Rb3NaMg4F12 (Im-3m)

This crystal was modelled from RbMgF3 (Pm-3m; itself a randomly generated crystal) by replacing 25% of the Rb by Na in an ordered pattern.

How was it computed?
The geometry is from PBE (VASP, 520 eV cutoff) under symmetry constraints. Values from the machine-learned potential SevenNet-0 follow a separate relaxation.

Computing times, on virtual CPUs of a shared server
Method | k-points | One run
PBE (VASP) | 4×4×4 | 4.3 min on 1 CPU
SevenNet-0 | n/a | under 1 s on 1 CPU
One run is the wall time to compute the 20-atom cell from scratch, at fixed geometry with those k-points, plus any analysis of its bands, orbitals and charges, which differs between methods.

Where are the atoms?
data_Rb3NaMg4F12
_symmetry_space_group_name_H-M 'Im-3m'
_symmetry_Int_Tables_number 229
_cell_length_a 8.159
_cell_length_b 8.159
_cell_length_c 8.159
_cell_angle_alpha 90
_cell_angle_beta 90
_cell_angle_gamma 90
loop_
_atom_site_label
_atom_site_fract_x
_atom_site_fract_y
_atom_site_fract_z
F1 0 0.2463 0.2463
Mg1 0.25 0.25 0.25
Na1 0 0 0
Rb1 0 0 0.5

Mg has 6 F at 2.04 Å.

What does the calculation predict?
Band gap (eV): PBE gives 6.67
Formation energy (eV/atom): PBE gives −3.237, SevenNet-0 gives −3.211
Volume per atom (Å³): PBE gives 13.58, SevenNet-0 gives 13.65
Bulk modulus (GPa): SevenNet-0 gives 65
Harmonic-mean electron mass (m_e): PBE gives 0.504

In PBE the gap is nearly direct in this ordered cell; the valence edge is mainly F p; the conduction edge is mainly F s and Mg s.

What is known of its stability?
At 0 K, SevenNet-0 finds it unstable, with imaginary vibration at the zone centre (down to 62i cm⁻¹). Its PBE energy of mixing from RbMgF3 and NaMgF3 in the Pm-3m structure is +5 meV/atom.